Relaxed crystal structures

NaMg9Ag2 (I41/amd), relaxed in r2SCAN:
{"group": "I4_1/amd", "origin": 2, "cell": {"a": 12.026, "c": 7.684}, "sites": [["Na", "4a", 0, 0.75, 0.125], ["Mg", "4b", 0, 0.25, 0.375], ["Mg", "32i", 0.1235, 0.05, 0.189], ["Ag", "8d", 0, 0, 0.5]]}

Li3Mg4Zn2 (P-3m1), relaxed in r2SCAN:
{"group": "P-3m1", "cell": {"a": 4.638, "c": 8.702}, "sites": [["Li", "1a", 0, 0, 0], ["Li", "2d", "1/3", "2/3", 0.4606], ["Mg", "2c", 0, 0, 0.3226], ["Mg", "2d", "1/3", "2/3", 0.1154], ["Zn", "2d", "1/3", "2/3", 0.7813]]}

MgTiIn2 (P4/mmm), relaxed in r2SCAN:
{"group": "P4/mmm", "cell": {"a": 4.387, "c": 4.209}, "sites": [["Mg", "1a", 0, 0, 0], ["Ti", "1c", 0.5, 0.5, 0], ["In", "2e", 0, 0.5, 0.5]]}

Mg14AgIn (P3m1), relaxed in r2SCAN:
{"group": "P3m1", "cell": {"a": 6.283, "c": 10.119}, "sites": [["Ag", "1a", 0, 0, 0], ["Mg", "3d", 0.4985, 0.5015, -0.0005], ["In", "1b", "1/3", "2/3", 0.2513], ["Mg", "3d", 0.8365, 0.1635, 0.2428], ["Mg", "1a", 0, 0, 0.5012], ["Mg", "3d", 0.5016, 0.4984, 0.4981], ["Mg", "1b", "1/3", "2/3", 0.7458], ["Mg", "3d", 0.8351, 0.1649, 0.7559]]}
